Relaxed structures from a DFT study of N on O's site in amorphous In-Ga oxide (In:Ga = 1:1)

They can include metastable forms and reference structures, such as a clean host or a free molecule. Learned potentials proposed many of the starting structures, and made any amorphous part.

A periodic cell (Ga36In36NO107, charge +1), relaxed in r2SCAN:
180
Lattice="13.2648 0 0 0 13.2648 0 0 0 13.2648" pbc="T T T"
In 3.878 0.22 0.084
Ga 6.908 3.259 0.272
In 3.273 3.362 0.345
O 8.082 4.711 0.312
O 1.14 3.71 0.503
O 8.006 1.823 0.592
O 7.777 11.947 0.694
Ga 7.038 6.163 0.781
In 7.542 9.675 0.798
In 12.611 2.495 0.865
O 8.111 7.644 0.945
O 11.897 8.307 0.886
O 9.601 9.796 0.956
O 5.305 3.223 1.106
O 2.871 1.457 1.43
O 10.503 2.525 1.388
O 3.289 5.21 1.407
In 4.233 10.052 1.374
Ga 10.357 11.445 1.444
O 4.616 12.087 1.423
O 4.151 8.015 1.537
In 0.621 8.471 1.51
In 0.868 12.131 1.574
O 10.372 5.463 1.72
O 1.944 10.172 1.656
O 13.16 0.744 1.92
In 10.105 7.762 1.92
Ga 6.405 12.169 1.936
O 12.138 11.411 2.273
In 1.345 4.788 2.437
In 8.526 1.288 2.508
O 6.385 5.813 2.489
O 0.661 6.699 2.525
O 6.61 10.416 2.543
O 9.836 12.886 2.519
O 12.633 3.691 2.755
Ga 10.592 3.897 2.773
O 6.694 0.426 2.867
In 4.829 4.263 2.874
Ga 2.548 1.661 3.2
In 11.661 0.249 3.288
O 2.788 3.47 3.299
O 10.511 9.507 3.337
O 1.665 12.196 3.535
O 9.079 2.894 3.611
In 4.271 7.584 3.555
O 4.202 9.841 3.601
O 0.248 9.208 3.653
O 9.046 7.367 3.786
Ga 7.297 6.645 3.855
In 2.178 10.151 3.915
Ga 12.091 10.344 3.892
O 5.842 3.037 4.279
O 4.239 5.63 4.325
O 6.165 7.955 4.403
O 3.627 0.889 4.45
In 5.671 0.915 4.647
O 1.054 1.624 4.591
In 0.422 7.16 4.561
O 2.464 7.917 4.634
In 6.1 10.1 4.605
O 11.383 1.703 4.713
O 10.832 4.256 4.736
O 1.122 5.114 4.746
O 12.435 12.104 4.823
In 12.891 3.345 4.853
Ga 9.66 9.11 4.888
Ga 0.789 13.023 4.91
O 7.79 5.379 5.122
O 6.124 12.14 5.215
In 9.889 6.042 5.328
O 11.781 6.993 5.284
Ga 9.857 2.631 5.366
O 8.209 10.152 5.438
Ga 6.869 3.845 5.539
Ga 2.872 5.191 5.45
O 7.555 1.137 5.717
O 11.438 9.816 5.703
O 2.188 10.117 5.998
In 2.685 1.619 6.217
In 7.935 12.232 6.208
N 8.034 2.436 6.254
O 9.565 7.98 6.42
Ga 2.583 8.304 6.524
O 1.68 13.046 6.514
O 2.709 3.71 6.566
O 5.876 9.387 6.735
O 3.395 6.521 6.752
O 4.648 1.545 6.916
O 0.836 7.71 6.905
In 11.67 11.454 6.911
O 9.812 12.483 6.949
O 12.918 3.919 6.96
O 5.75 4.356 7.021
In 11.682 8.074 7.069
Ga 2.162 11.41 7.245
O 12.155 0.152 7.273
O 10.437 2.472 7.279
O 9.921 5.242 7.263
In 7.805 8.805 7.253
In 5.256 6.339 7.58
O 3.907 11.691 7.726
Ga 1.291 3.777 7.811
Ga 11.242 4.06 7.805
O 7.223 6.851 7.84
Ga 4.99 3.027 8.014
Ga 4.861 10.143 8.007
Ga 10.538 0.738 8.066
O 3.457 8.894 8.097
O 6.891 12.186 8.075
O 1.539 1.995 8.239
Ga 8.079 2.333 8.227
O 0.546 11.293 8.155
In 5.182 0.007 8.25
Ga 8.605 5.765 8.495
Ga 0.859 6.801 8.528
O 11.524 9.717 8.497
O 12.303 6.764 8.579
In 0.247 0.265 8.735
O 8.428 10.107 8.686
O 8.843 0.795 8.915
O 6.333 2.03 8.903
O 1.767 5.225 8.882
O 8.326 3.983 9.126
Ga 8.29 12.13 9.319
O 9.593 7.038 9.429
O 3.869 3.416 9.457
O 11.386 4.277 9.599
O 4.815 6.072 9.633
Ga 9.998 9.917 9.581
O 11.642 1.029 9.695
In 0.048 9.992 9.749
O 5.093 10.122 9.845
O 10.074 11.771 9.814
O 4.15 0.609 9.875
O 1.409 7.989 9.852
Ga 3.302 5.095 10.062
In 3.289 9.025 10.223
O 1.463 0.158 10.332
In 2.454 1.937 10.281
In 11.387 6.249 10.378
O 7.563 5.915 10.8
O 1.907 10.428 10.783
In 5.476 1.766 10.933
In 11.842 2.777 10.92
O 0.72 3.045 10.921
O 7.38 11.642 10.938
Ga 8.077 4.161 10.991
O 12.792 11.667 10.957
Ga 5.834 6.843 11.134
Ga 8.737 7.443 11.078
O 7.047 8.333 11.064
O 12.476 8.698 11.227
O 9.685 9.115 11.202
Ga 6.358 10.072 11.17
O 0.021 5.985 11.28
In 11.056 12.858 11.344
O 4.192 7.789 11.528
Ga 1.288 12.016 11.457
Ga 0.677 7.644 11.583
O 6.659 3.233 11.684
O 2.698 5.014 11.808
O 9.114 0.436 11.919
O 9.61 3.479 11.858
O 3.614 2 12.087
Ga 0.731 4.494 12.085
O 10.101 6.423 12.068
O 5.852 0.361 12.437
Ga 7.543 12.858 12.39
O 11.544 1.382 12.497
In 11.141 9.525 12.63
O 12.003 4.122 12.721
O 5.643 6.106 12.853
Ga 9.688 1.896 12.954
O 5.805 10.021 12.955
O 11.077 11.584 13.019
O 1.66 7.764 13.069
O 1.971 12.473 13.08
Ga 10.209 4.901 13.175
In 3.577 6.731 13.243

A periodic cell (Ga36In36NO107, charge +1), relaxed in HSE06:
180
Lattice="13.2648 0 0 0 13.2648 0 0 0 13.2648" pbc="T T T"
In 3.865 0.222 0.083
Ga 6.909 3.288 0.277
O 8.073 4.735 0.328
In 3.262 3.351 0.366
O 1.128 3.712 0.496
O 8.007 1.852 0.595
O 7.747 11.956 0.702
Ga 7.043 6.188 0.801
In 7.549 9.693 0.837
In 12.606 2.499 0.855
O 11.877 8.298 0.906
O 8.119 7.668 0.989
O 9.603 9.833 0.958
O 5.304 3.252 1.107
O 2.888 1.453 1.443
O 10.512 2.568 1.351
O 3.274 5.209 1.379
In 4.223 10.044 1.392
Ga 10.408 11.463 1.402
O 4.603 12.071 1.396
In 0.61 8.459 1.51
O 4.119 8.018 1.556
In 0.867 12.121 1.579
O 10.376 5.465 1.713
O 1.926 10.158 1.662
O 13.133 0.728 1.891
In 10.101 7.756 1.943
Ga 6.378 12.168 1.938
O 12.145 11.397 2.271
In 1.343 4.797 2.421
In 8.516 1.265 2.482
O 6.391 5.821 2.504
O 0.656 6.699 2.533
O 9.873 12.913 2.458
O 6.597 10.427 2.559
O 12.64 3.687 2.748
Ga 10.595 3.894 2.759
O 6.692 0.42 2.868
In 4.835 4.272 2.873
Ga 2.567 1.679 3.211
In 11.668 0.257 3.285
O 2.791 3.484 3.259
O 10.52 9.466 3.35
O 1.67 12.177 3.524
O 9.106 2.839 3.594
In 4.265 7.59 3.568
O 4.196 9.841 3.608
O 0.251 9.204 3.663
O 9.046 7.351 3.807
Ga 7.292 6.643 3.88
In 2.174 10.137 3.921
Ga 12.089 10.332 3.885
O 5.844 3.042 4.281
O 4.216 5.632 4.3
O 6.156 7.96 4.403
O 3.646 0.922 4.465
In 5.683 0.918 4.644
O 1.067 1.619 4.57
In 0.424 7.153 4.562
O 2.461 7.908 4.644
In 6.096 10.103 4.615
O 11.405 1.705 4.707
O 10.82 4.252 4.712
O 1.123 5.113 4.734
In 12.895 3.341 4.834
O 12.441 12.116 4.805
Ga 9.66 9.104 4.899
Ga 0.805 13.022 4.889
O 7.794 5.368 5.13
O 6.146 12.142 5.206
In 9.906 6.039 5.325
O 11.795 6.996 5.307
Ga 9.861 2.616 5.35
Ga 2.868 5.19 5.447
O 8.212 10.145 5.442
Ga 6.872 3.837 5.547
O 7.538 1.142 5.741
O 11.44 9.826 5.702
O 2.229 10.106 5.999
In 2.681 1.608 6.236
N 8.031 2.417 6.249
In 7.928 12.225 6.227
O 9.573 7.981 6.431
O 2.682 3.697 6.544
Ga 2.588 8.291 6.535
O 1.707 13.031 6.473
O 3.424 6.513 6.739
O 5.898 9.423 6.75
O 12.915 3.91 6.933
O 0.845 7.7 6.917
In 11.657 11.463 6.889
O 9.813 12.498 6.918
O 4.629 1.532 6.951
O 5.746 4.335 7.03
In 11.687 8.088 7.074
O 9.931 5.221 7.242
Ga 2.178 11.413 7.23
O 12.164 0.112 7.337
O 10.443 2.451 7.254
In 7.807 8.8 7.254
In 5.256 6.301 7.606
O 3.914 11.681 7.748
Ga 1.28 3.762 7.8
Ga 11.244 4.03 7.779
O 7.218 6.842 7.818
Ga 4.995 3.008 8.034
Ga 4.855 10.127 8.024
Ga 10.536 0.734 8.066
O 3.468 8.872 8.111
O 6.895 12.21 8.088
O 1.514 1.984 8.243
Ga 8.072 2.325 8.225
O 0.584 11.284 8.153
In 5.172 13.261 8.268
Ga 8.604 5.747 8.452
Ga 0.846 6.809 8.543
O 11.533 9.739 8.493
O 12.293 6.81 8.605
O 8.444 10.109 8.667
In 0.215 0.211 8.833
O 8.847 0.793 8.91
O 6.341 2.039 8.923
O 1.748 5.224 8.863
O 8.325 3.984 9.115
Ga 8.278 12.128 9.336
O 3.852 3.434 9.442
O 9.581 6.986 9.418
O 11.407 4.244 9.57
O 4.801 6.077 9.644
Ga 10.005 9.928 9.573
O 11.624 1.044 9.707
In 0.053 10.029 9.751
O 10.053 11.772 9.836
O 4.176 0.647 9.879
O 1.407 7.99 9.864
O 5.081 10.116 9.864
Ga 3.28 5.106 10.052
In 3.275 9.029 10.231
O 1.554 0.158 10.319
In 2.464 1.961 10.269
In 11.366 6.189 10.357
O 7.538 5.913 10.816
O 1.901 10.43 10.805
O 12.826 11.801 10.831
In 11.861 2.774 10.921
O 0.725 3.047 10.923
O 7.365 11.633 10.948
In 5.477 1.776 10.958
Ga 8.065 4.167 10.978
Ga 8.729 7.423 11.049
Ga 5.824 6.853 11.15
O 7.047 8.33 11.052
O 9.71 9.077 11.168
Ga 6.345 10.059 11.191
O 13.254 6.004 11.287
O 12.535 8.807 11.277
In 11.043 12.865 11.348
O 4.175 7.792 11.53
Ga 1.312 12.036 11.45
Ga 0.663 7.658 11.584
O 6.661 3.238 11.691
O 2.672 5.034 11.788
O 9.591 3.493 11.856
O 9.107 0.421 11.95
O 10.099 6.408 12.043
O 3.608 2.012 12.095
Ga 0.735 4.508 12.073
O 5.838 0.36 12.441
Ga 7.525 12.85 12.394
O 11.531 1.387 12.488
In 11.108 9.48 12.64
O 12.001 4.116 12.696
Ga 9.681 1.912 12.943
O 5.645 6.155 12.88
O 5.822 9.994 12.98
O 11.141 11.548 12.98
O 1.639 7.743 13.078
O 1.959 12.475 13.09
Ga 10.21 4.901 13.171
In 3.569 6.744 13.249

A periodic cell (Ga36In36NO107, net moment 1 μB), relaxed in r2SCAN:
180
Lattice="13.2648 0 0 0 13.2648 0 0 0 13.2648" pbc="T T T"
In 3.874 0.259 0.107
O 7.96 4.628 0.161
Ga 6.922 3.074 0.333
In 3.327 3.388 0.311
O 1.232 3.746 0.419
Ga 6.933 6.059 0.69
O 7.717 11.871 0.661
O 8.121 1.805 0.839
O 7.994 7.556 0.779
In 7.494 9.634 0.787
In 12.744 2.542 0.922
O 11.853 8.241 0.921
O 9.553 9.615 1.02
O 5.313 3.179 1.147
In 4.174 10.024 1.338
O 2.871 1.52 1.444
O 3.353 5.207 1.421
O 4.537 12.048 1.385
O 10.656 2.606 1.468
O 4.164 7.995 1.533
In 0.572 8.484 1.536
O 10.264 5.404 1.617
In 0.909 12.137 1.589
In 9.984 7.554 1.684
O 1.938 10.146 1.661
Ga 10.379 11.242 1.669
Ga 6.33 12.138 1.86
O 13.256 0.761 1.958
O 12.272 11.405 2.251
O 9.91 12.932 2.342
In 1.473 4.819 2.467
O 6.447 5.775 2.465
O 0.757 6.733 2.548
O 6.59 10.421 2.544
O 13.039 3.635 2.728
O 6.478 0.429 2.768
In 8.434 1.106 2.799
Ga 10.299 3.885 2.792
In 4.897 4.233 2.918
In 11.653 0.319 3.219
Ga 2.484 1.725 3.208
O 2.902 3.498 3.41
O 10.372 10.164 3.417
In 4.274 7.601 3.561
O 4.186 9.861 3.596
O 1.649 12.16 3.582
O 8.932 2.946 3.674
O 9.117 7.525 3.667
O 0.191 9.22 3.684
Ga 7.342 6.739 3.767
In 2.156 10.131 3.933
Ga 12.132 10.48 3.951
O 4.316 5.65 4.342
O 6.194 8.018 4.324
O 3.558 0.873 4.429
O 5.926 2.99 4.361
O 10.966 4.505 4.404
In 5.587 0.888 4.605
O 1.041 1.645 4.619
O 11.327 1.807 4.617
In 0.425 7.161 4.577
O 2.473 7.955 4.635
In 6.064 10.161 4.603
In 12.806 3.414 4.777
O 1.18 5.171 4.798
Ga 9.64 9.206 4.801
O 12.39 12.194 4.845
O 8.614 0.596 4.927
Ga 0.771 13.054 4.913
O 7.81 5.502 5.057
In 9.923 6.051 5.293
O 11.781 7.059 5.291
O 6.091 12.223 5.28
Ga 9.602 2.162 5.381
O 8.163 10.182 5.441
Ga 2.926 5.185 5.452
Ga 6.902 3.973 5.572
O 11.441 9.831 5.726
O 2.157 10.124 6.023
In 8.046 12.242 6.098
In 2.668 1.63 6.206
O 9.539 8.014 6.326
N 8.066 2.796 6.493
Ga 2.568 8.31 6.531
O 1.64 13.061 6.546
O 2.745 3.715 6.59
O 3.401 6.548 6.737
O 5.859 9.365 6.723
O 4.678 1.543 6.855
O 12.873 3.909 6.908
O 0.825 7.732 6.913
O 5.674 4.432 6.99
In 11.635 11.435 6.993
In 11.65 8.109 7.069
O 9.899 5.195 7.233
In 7.812 8.808 7.239
O 12.085 0.144 7.293
O 10.428 2.35 7.254
Ga 2.13 11.422 7.261
O 9.725 12.315 7.352
In 5.25 6.412 7.586
O 3.895 11.691 7.696
Ga 1.254 3.8 7.757
Ga 11.189 3.958 7.757
O 7.238 6.843 7.838
Ga 4.96 3.057 7.958
Ga 4.842 10.138 7.989
O 6.956 12.271 7.978
O 3.455 8.883 8.102
Ga 10.51 0.709 8.204
O 1.519 2.017 8.206
O 0.509 11.303 8.185
In 5.2 13.26 8.201
Ga 8.055 2.406 8.385
Ga 8.598 5.718 8.501
Ga 0.827 6.827 8.531
O 12.272 6.784 8.564
O 11.489 9.714 8.55
In 0.241 0.299 8.693
O 8.396 10.065 8.731
O 1.739 5.243 8.839
O 6.28 2.074 8.898
O 8.823 0.863 9.049
Ga 8.351 12.13 9.225
O 8.348 4.025 9.307
O 3.845 3.432 9.415
O 9.562 6.997 9.439
O 11.397 4.19 9.557
O 4.784 6.126 9.623
Ga 9.958 9.899 9.649
O 4.144 0.592 9.825
O 11.65 0.964 9.766
In 0.014 10.022 9.804
O 5.068 10.164 9.824
O 1.379 8.018 9.856
Ga 3.286 5.112 10.007
O 10.045 11.723 9.989
In 2.459 1.938 10.247
In 3.265 9.06 10.219
O 1.442 0.165 10.307
In 11.361 6.172 10.32
O 1.901 10.473 10.77
In 5.485 1.706 10.911
O 0.725 3.037 10.863
O 7.508 5.938 10.904
O 7.346 11.688 10.876
In 11.841 2.72 10.954
O 7.005 8.356 11.006
Ga 5.779 6.888 11.135
Ga 8.696 7.419 11.091
Ga 6.35 10.106 11.139
O 12.782 11.644 11.103
Ga 8.073 4.212 11.234
O 0.016 5.974 11.21
O 12.458 8.711 11.262
O 9.652 9.054 11.25
O 4.149 7.844 11.546
Ga 1.289 12.051 11.472
In 11.041 12.81 11.506
Ga 0.641 7.631 11.577
O 6.726 3.066 11.732
O 2.701 5.051 11.754
O 9.137 0.451 12.037
O 9.677 3.417 11.953
Ga 0.771 4.49 12.019
O 10.125 6.359 12.049
O 3.631 2 12.059
Ga 7.566 12.826 12.374
O 5.877 0.375 12.49
O 11.593 1.362 12.593
O 12.104 4.111 12.687
In 11.116 9.501 12.666
O 5.517 6.057 12.801
O 5.772 10.007 12.925
Ga 9.752 1.845 13.144
Ga 10.373 4.825 13.107
O 1.603 7.751 13.079
O 10.954 11.488 13.149
O 1.989 12.502 13.086
In 3.515 6.741 13.235

A periodic cell (Ga36In36NO107, net moment 1 μB), relaxed in HSE06:
180
Lattice="13.2648 0 0 0 13.2648 0 0 0 13.2648" pbc="T T T"
In 3.861 0.251 0.105
O 7.927 4.639 0.161
Ga 6.917 3.081 0.346
In 3.311 3.363 0.345
O 1.224 3.733 0.401
Ga 6.925 6.072 0.707
O 7.698 11.868 0.658
O 7.984 7.567 0.839
In 7.49 9.637 0.815
O 8.13 1.828 0.859
In 12.743 2.544 0.924
O 11.833 8.24 0.941
O 9.546 9.625 1.023
O 5.307 3.189 1.156
O 3.333 5.204 1.391
In 4.16 10.019 1.357
O 4.535 12.032 1.36
O 2.877 1.5 1.455
O 10.664 2.633 1.45
O 4.13 7.998 1.548
In 0.562 8.475 1.538
O 10.246 5.411 1.596
In 0.904 12.126 1.594
In 9.973 7.56 1.708
O 1.927 10.132 1.667
Ga 10.408 11.237 1.658
O 13.223 0.741 1.932
Ga 6.318 12.134 1.854
O 12.282 11.38 2.244
O 9.933 12.922 2.34
In 1.48 4.835 2.461
O 6.448 5.769 2.481
O 0.743 6.735 2.556
O 6.584 10.429 2.555
O 13.088 3.616 2.724
O 6.492 0.416 2.77
In 8.446 1.081 2.796
Ga 10.268 3.889 2.775
In 4.902 4.233 2.924
In 11.658 0.319 3.226
Ga 2.488 1.736 3.215
O 2.91 3.505 3.368
O 10.389 10.138 3.42
In 4.272 7.608 3.568
O 4.185 9.863 3.603
O 1.657 12.145 3.571
O 8.942 2.916 3.674
O 9.118 7.515 3.683
O 0.199 9.221 3.698
Ga 7.339 6.733 3.783
In 2.157 10.123 3.939
Ga 12.139 10.479 3.952
O 4.296 5.653 4.318
O 6.19 8.021 4.32
O 3.565 0.897 4.439
O 5.927 2.981 4.368
O 10.974 4.532 4.356
In 5.582 0.878 4.583
O 1.052 1.637 4.603
O 11.336 1.816 4.601
In 0.428 7.164 4.58
O 2.477 7.955 4.643
In 6.065 10.165 4.608
In 12.796 3.419 4.753
O 1.188 5.186 4.787
Ga 9.643 9.211 4.809
O 12.402 12.204 4.824
O 8.652 0.56 4.914
Ga 0.79 13.049 4.898
O 7.821 5.487 5.058
In 9.941 6.054 5.289
O 11.794 7.065 5.313
O 6.107 12.232 5.269
Ga 9.606 2.128 5.375
O 8.168 10.186 5.442
Ga 2.924 5.201 5.453
Ga 6.908 3.96 5.574
O 11.448 9.846 5.739
O 2.186 10.124 6.024
In 8.047 12.242 6.103
In 2.664 1.629 6.215
O 9.546 8.022 6.329
N 8.068 2.779 6.501
Ga 2.576 8.308 6.538
O 1.66 13.055 6.523
O 2.721 3.713 6.566
O 3.437 6.553 6.728
O 5.88 9.403 6.731
O 4.657 1.536 6.886
O 12.868 3.9 6.88
O 0.839 7.729 6.92
O 5.678 4.41 6.997
In 11.626 11.436 7.002
In 11.653 8.125 7.072
O 10.436 2.326 7.229
O 9.904 5.173 7.211
In 7.814 8.807 7.237
O 12.095 0.115 7.324
Ga 2.14 11.426 7.256
O 9.726 12.32 7.353
In 5.258 6.371 7.608
Ga 1.246 3.797 7.74
Ga 11.19 3.93 7.732
O 3.9 11.686 7.716
O 7.237 6.835 7.816
Ga 4.963 3.041 7.976
Ga 4.838 10.129 8
O 6.962 12.31 7.98
O 3.457 8.879 8.113
Ga 10.513 0.706 8.207
O 1.504 2.017 8.201
O 0.538 11.308 8.196
In 5.191 13.256 8.214
Ga 8.049 2.406 8.405
Ga 8.598 5.7 8.469
Ga 0.82 6.841 8.541
O 12.267 6.822 8.577
O 11.5 9.733 8.555
In 0.237 0.291 8.726
O 8.411 10.066 8.713
O 1.725 5.249 8.817
O 6.281 2.081 8.92
O 8.831 0.869 9.053
Ga 8.346 12.139 9.229
O 8.342 4.031 9.31
O 3.826 3.445 9.402
O 9.556 6.96 9.419
O 11.406 4.16 9.532
O 4.776 6.124 9.63
Ga 9.963 9.916 9.644
O 4.158 0.62 9.828
O 11.652 0.974 9.764
In 0.017 10.056 9.819
O 5.062 10.155 9.835
O 1.375 8.023 9.867
Ga 3.266 5.121 9.997
O 10.029 11.731 10.005
In 2.465 1.954 10.243
In 3.253 9.069 10.224
O 1.478 0.177 10.3
In 11.348 6.124 10.289
O 1.901 10.483 10.782
In 5.48 1.711 10.933
O 0.73 3.044 10.85
O 7.491 5.942 10.916
O 7.337 11.682 10.877
In 11.861 2.713 10.95
O 7.007 8.356 10.997
Ga 5.77 6.901 11.145
Ga 8.694 7.407 11.053
O 12.794 11.717 11.055
O 13.25 5.984 11.214
O 9.677 9.024 11.22
Ga 6.342 10.099 11.151
Ga 8.059 4.225 11.25
O 12.503 8.789 11.307
O 4.13 7.846 11.54
Ga 1.298 12.07 11.468
In 11.031 12.812 11.519
Ga 0.627 7.635 11.578
O 6.73 3.056 11.744
O 2.675 5.077 11.731
O 9.662 3.434 11.963
Ga 0.777 4.498 12.005
O 10.127 6.34 12.01
O 9.129 0.443 12.061
O 3.624 2.005 12.07
Ga 7.555 12.818 12.373
O 5.863 0.365 12.487
O 11.578 1.371 12.581
O 12.107 4.101 12.67
In 11.092 9.471 12.673
O 5.513 6.105 12.821
O 5.784 9.985 12.94
Ga 9.744 1.863 13.136
Ga 10.395 4.833 13.093
O 1.581 7.732 13.088
O 10.976 11.461 13.133
O 1.98 12.498 13.094
In 3.504 6.75 13.234

A periodic cell (Ga36In36NO107, charge -1), relaxed in r2SCAN:
180
Lattice="13.2648 0 0 0 13.2648 0 0 0 13.2648" pbc="T T T"
Ga 10.183 4.775 0.003
In 3.798 0.245 0.093
Ga 6.928 3.27 0.323
In 3.263 3.381 0.334
O 8.079 4.735 0.382
O 1.142 3.704 0.477
O 8.002 1.844 0.722
O 7.628 11.984 0.739
Ga 7.059 6.212 0.817
In 12.594 2.504 0.908
O 11.873 8.284 0.932
In 7.544 9.762 0.872
O 9.607 9.978 0.898
O 8.123 7.723 0.975
O 5.289 3.276 1.099
O 10.472 3.024 1.157
Ga 10.486 11.574 1.276
O 3.266 5.221 1.411
In 4.169 10.044 1.371
O 4.5 12.072 1.4
O 2.846 1.496 1.465
In 0.602 8.473 1.524
O 4.073 8.023 1.571
In 0.731 12.182 1.609
O 10.36 5.594 1.747
O 1.875 10.193 1.659
O 10.018 13.245 1.876
O 12.998 0.745 2.031
In 10.093 7.723 1.979
Ga 6.261 12.218 1.973
In 1.325 4.787 2.437
O 12.041 11.423 2.376
O 6.36 5.874 2.514
O 0.666 6.715 2.551
O 6.564 10.482 2.607
In 8.42 1.152 2.658
O 12.711 3.687 2.706
Ga 10.531 4.002 2.81
O 6.485 0.5 2.878
In 4.822 4.295 2.882
Ga 2.56 1.704 3.249
O 2.797 3.516 3.341
In 11.407 0.239 3.443
O 10.477 9.406 3.351
O 1.603 12.207 3.537
O 9.142 2.863 3.592
In 4.236 7.616 3.595
O 4.167 9.882 3.615
O 0.207 9.226 3.689
O 8.967 7.37 3.85
Ga 7.23 6.647 3.941
In 2.129 10.176 3.922
Ga 12.015 10.315 3.934
O 5.849 3.084 4.272
O 4.215 5.656 4.341
O 3.638 0.92 4.487
O 10.975 4.484 4.547
O 6.119 7.996 4.452
O 9.222 0.233 4.564
O 1.059 1.66 4.597
In 0.379 7.164 4.587
O 2.425 7.931 4.649
In 6.059 10.175 4.657
In 5.687 1.029 4.79
O 11.416 1.788 4.805
In 12.819 3.392 4.828
O 1.09 5.139 4.777
Ga 9.605 9.049 4.903
O 12.378 12.123 4.885
Ga 0.715 13.082 4.879
O 7.754 5.366 5.17
Ga 9.561 2.031 5.315
In 9.876 6.009 5.325
O 11.736 7.093 5.314
O 6.195 12.275 5.255
O 8.192 10.161 5.435
Ga 2.844 5.171 5.454
Ga 6.927 3.773 5.596
O 11.348 9.847 5.725
O 2.245 10.117 6.001
In 8.142 12.301 6.003
N 7.785 2.2 6.222
In 2.646 1.602 6.255
O 9.51 7.968 6.47
Ga 2.561 8.298 6.542
O 1.641 13.033 6.47
O 2.644 3.7 6.578
O 5.849 9.447 6.742
O 3.373 6.517 6.76
O 4.64 1.529 6.927
O 0.816 7.716 6.936
O 12.831 3.859 6.964
O 5.716 4.342 7.024
In 11.674 11.451 6.96
In 11.612 8.076 7.122
O 9.916 5.211 7.247
Ga 2.159 11.437 7.215
O 10.224 2.339 7.317
In 7.765 8.834 7.275
O 9.754 12.319 7.311
O 12.118 0.144 7.392
In 5.233 6.306 7.585
Ga 11.126 3.907 7.748
O 3.896 11.718 7.747
Ga 1.208 3.742 7.811
O 7.189 6.857 7.845
O 6.976 12.223 7.943
Ga 5.014 3.004 8.036
Ga 4.819 10.155 8.028
Ga 8.074 2.265 8.127
O 3.442 8.888 8.12
O 0.543 11.228 8.106
Ga 10.491 0.682 8.216
O 1.487 1.964 8.248
In 5.264 13.258 8.252
Ga 8.573 5.728 8.448
O 11.491 9.71 8.54
Ga 0.82 6.794 8.551
O 12.27 6.805 8.643
O 8.379 10.047 8.779
In 0.186 0.167 8.893
O 6.339 2.032 8.938
O 1.722 5.205 8.869
O 8.801 0.797 9.064
O 8.286 3.958 9.079
Ga 8.32 12.106 9.236
O 3.857 3.422 9.445
O 9.562 6.95 9.438
O 11.36 4.175 9.537
O 4.782 6.077 9.643
Ga 9.968 9.875 9.642
In 0.052 9.992 9.74
O 11.596 1.017 9.795
O 4.2 0.621 9.85
O 1.403 7.996 9.854
O 5.078 10.112 9.864
Ga 3.266 5.089 10.043
O 10.024 11.697 9.98
In 2.464 1.942 10.243
In 3.272 9.024 10.244
O 1.65 0.085 10.273
In 11.344 6.1 10.377
O 12.841 11.86 10.69
O 7.517 5.853 10.839
O 0.706 3.002 10.896
Ga 8.077 4.093 10.944
O 1.877 10.404 10.867
O 7.331 11.64 10.912
In 5.486 1.759 10.955
In 11.78 2.762 10.976
Ga 8.72 7.345 11.094
O 7.039 8.293 11.052
O 0.031 5.986 11.213
Ga 5.817 6.822 11.154
O 9.685 9.003 11.231
Ga 6.366 10.041 11.181
O 12.533 8.793 11.282
In 11.045 12.841 11.406
O 4.174 7.785 11.547
Ga 1.284 12.031 11.46
Ga 0.659 7.641 11.58
O 6.671 3.211 11.73
O 9.575 3.392 11.84
O 2.686 5.008 11.793
O 9.113 0.345 12.059
O 3.591 1.999 12.083
Ga 0.7 4.468 12.053
O 10.077 6.299 12.069
Ga 7.48 12.82 12.387
O 5.805 0.359 12.471
O 11.514 1.362 12.593
O 12.056 4.143 12.622
In 11.11 9.432 12.662
O 5.645 6.154 12.904
O 5.803 9.983 12.974
O 11.458 11.493 12.971
Ga 9.649 1.844 13.061
O 1.629 7.734 13.081
O 1.85 12.537 13.11
In 3.558 6.733 13.257
